Relaxed structures: HfAt4

In HfAt4, one Hf atom in 6 was replaced by V, Zr or Bi. All runs used one cell of 30 atoms, in which the atoms and the lattice relaxed.

HfAt4 (P-1), relaxed in r2SCAN+D3(BJ):
{"group": "P-1", "cell": {"a": 7.293, "b": 8.221, "c": 8.223, "alpha": 62.82, "beta": 89.72, "gamma": 89.74}, "sites": [["At", "2i", 0.0809, 0.235, 0.0028], ["At", "2i", 0.0983, 0.7579, 0.4976], ["At", "2i", 0.4015, 0.5022, 0.2422], ["At", "2i", 0.4192, 0.9969, 0.7652], ["Hf", "2i", 0.25, 0.8448, 0.1553]]}

HfAt4 (P-1), relaxed in rVV10:
{"group": "P-1", "cell": {"a": 7.329, "b": 8.121, "c": 8.125, "alpha": 63.09, "beta": 89.89, "gamma": 89.91}, "sites": [["At", "2i", 0.0836, 0.2424, 0.0029], ["At", "2i", 0.0934, 0.754, 0.5064], ["At", "2i", 0.4062, 0.4934, 0.246], ["At", "2i", 0.4165, 0.9968, 0.758], ["Hf", "2i", 0.25, 0.8416, 0.1584]]}

V substituting for Hf in HfAt4 (P-1), 1 in 6, spin-polarized, relaxed in r2SCAN+D3(BJ):
30
Lattice="-6.9348 4.2654 -7.2215 7.0168 4.2545 -7.2848 0.0511 -8.5175 -7.2517" pbc="T T T"
Hf 0.11 1.33 -19.952
At 1.765 -1.009 -18.721
At -1.591 0.985 -17.545
Hf 0.079 -1.321 -16.31
At 1.84 -3.196 -15.199
At -5.191 -3.246 -15.053
At 1.758 0.988 -15.105
At -1.589 -1.003 -13.89
At 5.271 -1.092 -13.847
At -1.691 3.168 -13.801
Hf 0.083 1.332 -12.68
At 1.8 -5.425 -11.639
At 1.867 3.171 -11.582
At -5.137 -1.087 -11.535
At 1.759 -0.979 -11.455
At -1.608 1 -10.282
At -1.697 -3.168 -10.181
At 5.246 1.08 -10.178
At -1.772 5.354 -10.159
Hf 0.075 -1.308 -9.033
At 1.856 -3.192 -7.984
At -5.107 1.149 -7.951
At 1.676 0.989 -7.77
At 5.335 3.276 -6.716
At -1.579 -0.95 -6.64
At -1.677 3.077 -6.501
V 0.042 1.337 -5.439
At 1.651 -0.934 -4.256
At -1.591 1.003 -3.109
Hf 0.01 -1.293 -1.852

V substituting for Hf in HfAt4 (P-1), 1 in 6, spin-polarized, relaxed in rVV10:
30
Lattice="-6.8709 4.2413 -7.2606 6.9228 4.232 -7.2952 0.0346 -8.4724 -7.2773" pbc="T T T"
Hf 0.069 1.347 -20.023
At 1.761 -1.026 -18.809
At -1.66 1.004 -17.592
Hf 0.051 -1.336 -16.371
At 1.84 -3.22 -15.225
At 1.753 1.015 -15.177
At -5.108 -3.207 -15.135
At -1.643 -1.034 -13.922
At 5.152 -1.038 -13.923
At -1.734 3.193 -13.886
Hf 0.055 1.342 -12.723
At 1.772 -5.354 -11.644
At -5.073 -1.029 -11.552
At 1.855 3.193 -11.577
At 1.76 -1.009 -11.516
At -1.74 -3.196 -10.256
At -1.662 1.021 -10.3
At 5.126 1.027 -10.229
At -1.798 5.28 -10.239
Hf 0.051 -1.326 -9.064
At 1.847 -3.22 -7.972
At -5.037 1.09 -7.94
At 1.682 1.01 -7.81
At 5.215 3.233 -6.701
At -1.623 -0.969 -6.637
At -1.689 3.108 -6.561
V 0.027 1.359 -5.459
At 1.666 -0.959 -4.293
At -1.621 1.025 -3.103
Hf 0.007 -1.312 -1.855

Zr substituting for Hf in HfAt4 (P-1), 1 in 6, relaxed in r2SCAN+D3(BJ):
30
Lattice="-6.9913 4.285 -7.2818 7.0425 4.2829 -7.311 0.0275 -8.5704 -7.2979" pbc="T T T"
Hf 0.07 1.327 -20.067
At 1.738 -0.995 -18.833
At -1.604 0.994 -17.647
Hf 0.059 -1.33 -16.417
At 1.845 -3.173 -15.315
At -5.296 -3.288 -15.174
At 1.724 0.991 -15.186
At -1.621 -0.994 -14.003
At 5.27 -1.12 -13.888
At -1.744 3.167 -13.87
Hf 0.047 1.327 -12.768
At 1.856 -5.381 -11.67
At -5.181 -1.117 -11.653
At 1.837 3.166 -11.665
At 1.708 -0.998 -11.541
At -1.633 0.991 -10.352
At -1.752 -3.175 -10.231
At 5.264 1.11 -10.238
At -1.759 5.401 -10.222
Hf 0.029 -1.333 -9.119
At 1.821 -3.174 -8.019
At -5.196 1.115 -7.993
At 1.708 0.986 -7.906
At -1.655 -1.006 -6.715
At 5.375 3.285 -6.716
At -1.789 3.187 -6.58
Zr 0.019 1.349 -5.474
At 1.697 -1.003 -4.23
At -1.669 0.986 -3.042
Hf 0.013 -1.332 -1.827

Zr substituting for Hf in HfAt4 (P-1), 1 in 6, relaxed in rVV10:
30
Lattice="-6.9268 4.2607 -7.3177 6.9538 4.2573 -7.325 0.0166 -8.52 -7.3226" pbc="T T T"
Hf 0.037 1.346 -20.135
At 1.737 -1.019 -18.917
At -1.662 1.018 -17.688
Hf 0.033 -1.347 -16.473
At -5.215 -3.238 -15.257
At 1.835 -3.205 -15.328
At 1.73 1.016 -15.257
At 5.159 -1.063 -13.961
At -1.673 -1.017 -14.03
At -1.778 3.199 -13.957
Hf 0.026 1.345 -12.811
At 1.848 -5.303 -11.666
At -5.11 -1.06 -11.666
At 1.83 3.198 -11.666
At 1.719 -1.019 -11.598
At -1.679 1.014 -10.368
At -1.783 -3.206 -10.303
At 5.158 1.054 -10.301
At -1.791 5.319 -10.296
Hf 0.016 -1.35 -9.147
At 1.824 -3.204 -8.007
At -5.118 1.061 -7.995
At 1.719 1.011 -7.945
At -1.691 -1.029 -6.713
At 5.259 3.236 -6.709
At -1.812 3.215 -6.645
Zr 0.009 1.362 -5.492
At 1.715 -1.025 -4.271
At -1.699 1.01 -3.04
Hf 0.009 -1.348 -1.837

Bi substituting for Hf in HfAt4 (P-1), 1 in 6, relaxed in r2SCAN+D3(BJ):
30
Lattice="-6.8147 4.3081 -7.3154 7.007 4.3413 -7.456 0.0654 -8.64 -7.3803" pbc="T T T"
Hf 0.241 1.299 -20.297
At 1.902 -0.99 -19.018
At -1.445 1.046 -17.861
Hf 0.188 -1.276 -16.625
At 1.873 -3.211 -15.509
At 1.851 0.99 -15.358
At -5.073 -3.332 -15.248
At -1.51 -0.971 -14.21
At 5.306 -1.12 -14.085
At -1.577 3.202 -14.014
Hf 0.159 1.292 -12.919
At 1.945 3.149 -11.823
At 1.966 -5.233 -11.747
At -4.983 -1.186 -11.716
At 1.795 -1.021 -11.71
At -1.535 -3.244 -10.468
At -1.552 0.962 -10.534
At 5.273 1.133 -10.383
At -1.688 5.542 -10.376
Hf 0.123 -1.309 -9.221
At 1.807 0.998 -8.154
At 1.889 -3.176 -8.101
At -5.111 1.108 -7.915
At -1.691 -1.135 -6.963
At 5.348 3.333 -6.814
At -1.817 3.364 -6.772
Bi 0.046 1.374 -5.551
At 1.806 -1.122 -4.123
At -1.692 0.98 -2.913
Hf 0.021 -1.304 -1.847

Bi substituting for Hf in HfAt4 (P-1), 1 in 6, relaxed in rVV10:
30
Lattice="-6.8344 4.2829 -7.3734 6.9018 4.3123 -7.4004 0.0067 -8.5578 -7.3652" pbc="T T T"
Hf 0.081 1.321 -20.293
At 1.788 -1.002 -19.04
At -1.613 1.084 -17.817
Hf 0.065 -1.273 -16.606
At 1.779 -3.202 -15.422
At 1.755 1.048 -15.38
At -5.136 -3.248 -15.348
At -1.662 -0.973 -14.169
At 5.134 -1.063 -14.057
At -1.74 3.239 -14.062
Hf 0.038 1.352 -12.911
At 1.825 3.232 -11.778
At 1.932 -5.13 -11.665
At -5.028 -1.113 -11.731
At 1.717 -1.008 -11.734
At -1.657 -3.248 -10.479
At -1.677 1.016 -10.479
At 5.122 1.072 -10.405
At -1.739 5.421 -10.411
Hf 0.039 -1.303 -9.211
At 1.777 1.039 -8.184
At 1.817 -3.192 -8.051
At -5.108 1.065 -7.959
At -1.784 -1.151 -6.905
At -1.882 3.418 -6.812
At 5.224 3.252 -6.725
Bi 0.012 1.407 -5.533
At 1.799 -1.154 -4.185
At -1.765 0.998 -2.872
Hf -0.005 -1.344 -1.864
